Relaxed structures: I-42m Cu2CdSnTe4(001) on Imma Zn2SnO4(001) [spinel (100)]

1 cell of Cu2CdSnTe4(001) on 1 of Zn2SnO4(001), with [100] along [100]; the film is strained by +0.4% and −3.7% in the plane and +2.3% along its normal. The learned potential PET-MAD placed the film on the substrate, for up to three pairs of terminations. DFT then relaxed up to 6 Å on each side of the interface, with the rest of the substrate held and the rest of the film rigid, and the same atoms of each slab alone.

The interface (4 Cd, 8 Cu, 48 O, 16 Sn, 16 Te and 24 Zn atoms), relaxed in r2SCAN+rVV10:
116
Lattice="5.9844 0 0 0 6.236 0 0 0 64" pbc="T T F"
O 1.316 1.557 7.347
O 4.663 1.557 7.346
O 1.336 4.676 7.285
O 4.644 4.676 7.281
Sn 5.982 3.121 7.494
Sn 5.983 6.23 7.493
Zn 2.992 4.674 8.462
O 5.979 0.104 9.5
Zn 1.52 1.557 9.493
Zn 4.455 1.558 9.488
O 5.981 3.012 9.5
O 2.989 0.082 9.615
O 2.988 3.032 9.616
Zn -0.001 4.676 10.526
O 1.601 1.558 11.66
O 4.383 1.558 11.662
Sn 2.993 3.117 11.666
O 1.602 4.675 11.706
O 4.38 4.677 11.706
Sn 2.992 6.235 11.666
Zn 0 1.559 12.89
O 2.992 3.224 13.706
O 2.992 6.13 13.706
Zn 1.496 4.677 13.833
Zn 4.488 4.677 13.833
O 0 3.224 13.96
O 0 6.13 13.96
Zn 2.992 1.559 14.776
Sn 0 0 15.998
O 1.399 1.559 16.003
O 4.585 1.559 16.003
Sn 0 3.118 15.998
O 1.399 4.677 15.992
O 4.585 4.677 15.992
Zn 2.992 4.677 17.219
O 0 0.106 18.036
O 0 3.013 18.036
Zn 1.496 1.559 18.163
Zn 4.488 1.559 18.163
O 2.992 0.106 18.289
O 2.992 3.013 18.289
Zn 0 4.677 19.105
Sn 2.992 0 20.327
O 1.593 1.559 20.322
O 4.391 1.559 20.322
Sn 2.992 3.118 20.327
O 1.593 4.677 20.333
O 4.391 4.677 20.333
Zn 0 1.559 21.549
O 2.992 3.224 22.365
O 2.992 6.13 22.365
Zn 1.496 4.677 22.492
Zn 4.488 4.677 22.492
O 0 3.224 22.619
O 0 6.13 22.619
Zn 2.992 1.559 23.435
Sn 0 0 24.657
O 1.399 1.559 24.663
O 4.585 1.559 24.663
Sn 0 3.118 24.657
O 1.399 4.677 24.651
O 4.585 4.677 24.651
Zn 2.992 4.677 25.879
O 0.001 0.106 26.692
O 0.001 3.005 26.693
Zn 1.495 1.551 26.824
Zn 4.487 1.553 26.809
O 2.995 0.106 26.94
O 2.993 3.005 26.928
Zn -0.001 4.675 27.751
O 1.607 4.678 28.943
O 1.623 1.552 29.015
O 4.377 1.555 28.972
Sn 3.002 3.126 28.954
O 4.399 4.675 28.986
Sn 3.007 6.22 28.974
Zn 5.927 1.629 30.245
O 2.978 3.256 31.004
O 2.976 6.054 31.037
Zn 1.36 4.641 31.061
Zn 4.603 4.616 31.174
O 0.026 3.252 31.259
O 0.008 6.164 31.268
Zn 2.516 1.559 31.722
Cu 0.56 0.501 32.989
Te 4.942 4.92 34.174
Te 2.096 1.864 34.373
Sn 0.293 3.322 35.959
Cd 3.423 0.033 36.057
Te 4.872 1.722 37.784
Te 1.834 4.774 37.786
Cu 0.377 0.146 39.127
Cu 3.369 3.263 39.155
Te 1.88 1.681 40.515
Te 4.868 4.838 40.513
Sn 3.372 0.138 42.3
Cd 0.379 3.258 42.3
Te 4.857 1.687 44.086
Te 1.875 4.836 44.085
Cu 3.369 3.264 45.446
Cu 0.376 0.145 45.474
Te 1.876 1.72 46.831
Te 4.873 4.8 46.834
Cd 3.371 0.14 48.619
Sn 0.38 3.256 48.619
Te 4.867 1.718 50.404
Te 1.865 4.805 50.405
Cu 0.377 0.146 51.765
Cu 3.369 3.263 51.792
Te 1.872 1.705 53.144
Te 4.87 4.82 53.143
Sn 3.363 0.138 54.9
Cd 0.375 3.258 54.992
Te 4.984 1.478 56.715
Cu 3.351 3.257 56.678
Te 1.732 5.05 56.715

The strained slab of I-42m Cu2CdSnTe4(001) alone (4 Cd, 8 Cu, 4 Sn and 16 Te atoms), relaxed in r2SCAN+rVV10:
32
Lattice="5.9844 0 0 0 6.236 0 0 0 35.84" pbc="T T F"
Cu 0.419 0.153 6.705
Te 2.041 1.932 6.662
Te 4.775 4.615 6.661
Cd 3.396 0.145 8.399
Sn 0.407 3.264 8.49
Te 4.889 1.699 10.241
Te 1.907 4.829 10.242
Cu 0.407 0.148 11.59
Cu 3.398 3.264 11.617
Te 1.91 1.683 12.977
Te 4.898 4.84 12.975
Sn 3.401 0.139 14.762
Cd 0.408 3.259 14.762
Te 4.887 1.688 16.548
Te 1.905 4.837 16.547
Cu 0.406 0.146 17.936
Cu 3.399 3.266 17.909
Te 1.906 1.722 19.294
Te 4.902 4.801 19.296
Cd 3.4 0.141 21.081
Sn 0.409 3.257 21.081
Te 4.897 1.719 22.866
Te 1.895 4.806 22.867
Cu 0.407 0.148 24.228
Cu 3.398 3.264 24.255
Te 1.902 1.706 25.606
Te 4.899 4.821 25.605
Sn 3.393 0.14 27.363
Cd 0.404 3.259 27.454
Cu 3.38 3.259 29.141
Te 5.013 1.479 29.177
Te 1.761 5.051 29.177

The interface (4 Cd, 8 Cu, 48 O, 16 Sn, 16 Te and 24 Zn atoms), relaxed in r2SCAN+rVV10:
116
Lattice="5.9844 0 0 0 6.236 0 0 0 64" pbc="T T F"
Zn 2.978 4.676 7.28
O 5.98 0.123 7.529
O 5.983 2.992 7.53
O 2.989 0.202 7.718
Zn 1.309 1.557 7.671
Zn 4.669 1.558 7.665
O 2.989 2.913 7.717
Zn 5.981 4.676 8.395
Sn 2.992 0.018 9.829
O 1.607 1.558 9.83
O 4.376 1.558 9.831
Sn 2.992 3.098 9.828
O 1.63 4.675 9.754
O 4.353 4.677 9.757
Zn 0.001 1.558 11.029
O 2.992 3.232 11.861
O 2.992 6.123 11.861
Zn 1.496 4.677 11.955
Zn 4.488 4.677 11.955
O 0 3.224 12.082
O 0 6.13 12.082
Zn 2.992 1.559 12.898
Sn 0 0 14.12
O 1.399 1.559 14.126
O 4.585 1.559 14.126
Sn 0 3.118 14.12
O 1.399 4.677 14.114
O 4.585 4.677 14.114
Zn 2.992 4.677 15.342
O 0 0.106 16.158
O 0 3.013 16.158
Zn 1.496 1.559 16.285
Zn 4.488 1.559 16.285
O 2.992 0.106 16.412
O 2.992 3.013 16.412
Zn 0 4.677 17.228
Sn 2.992 0 18.45
O 1.593 1.559 18.444
O 4.391 1.559 18.444
Sn 2.992 3.118 18.45
O 1.593 4.677 18.456
O 4.391 4.677 18.456
Zn 0 1.559 19.672
O 2.992 3.224 20.488
O 2.992 6.13 20.488
Zn 1.496 4.677 20.615
Zn 4.488 4.677 20.615
O 0 3.224 20.742
O 0 6.13 20.742
Zn 2.992 1.559 21.558
Sn 0 0 22.78
O 1.399 1.559 22.785
O 4.585 1.559 22.785
Sn 0 3.118 22.78
O 1.399 4.677 22.774
O 4.585 4.677 22.774
Zn 2.992 4.677 24.002
O 0 0.106 24.818
O 0 3.013 24.818
Zn 1.496 1.559 24.945
Zn 4.488 1.559 24.945
O 2.992 0.106 25.072
O 2.992 3.013 25.072
Zn 0 4.677 25.888
O 1.599 1.549 27.09
O 4.384 1.553 27.096
Sn 2.985 3.116 27.11
O 1.597 4.683 27.114
O 4.386 4.677 27.11
Sn 2.993 6.234 27.098
Zn 0.003 1.497 28.294
O 2.991 3.23 29.148
O 2.997 6.139 29.143
Zn 4.5 4.689 29.235
O 0.034 3.218 29.261
Zn 1.512 4.715 29.273
O 0.002 6.113 29.436
Zn 3.002 1.561 30.237
Sn 0.032 3.037 31.245
O 1.369 1.512 31.413
O 4.621 1.574 31.421
O 4.625 4.573 31.363
O 1.334 4.612 31.524
Sn 5.964 6.221 31.5
Cu 3.194 4.269 32.656
Te 2.066 2.812 34.3
Te 4.947 5.852 34.267
Sn 3.957 1.65 35.953
Cd 0.979 4.753 35.962
Te 2.438 0.097 37.732
Te 5.416 3.188 37.78
Cu 0.893 1.603 39.125
Cu 3.886 4.722 39.098
Te 5.39 0.021 40.485
Te 2.393 3.178 40.483
Cd 3.888 1.597 42.27
Sn 0.897 4.713 42.271
Te 2.382 0.026 44.056
Te 5.384 3.175 44.056
Cu 0.894 1.604 45.417
Cu 3.886 4.721 45.444
Te 5.386 0.06 46.802
Te 2.397 3.139 46.804
Sn 3.889 1.595 48.59
Cd 0.896 4.715 48.589
Te 2.392 0.057 50.374
Te 5.374 3.144 50.375
Cu 3.886 4.722 51.736
Cu 0.893 1.603 51.763
Te 5.382 0.044 53.114
Te 2.394 3.159 53.114
Sn 0.888 4.714 54.871
Cd 3.884 1.597 54.962
Cu 0.875 1.597 56.649
Te 5.241 3.389 56.685
Te 2.509 6.053 56.685
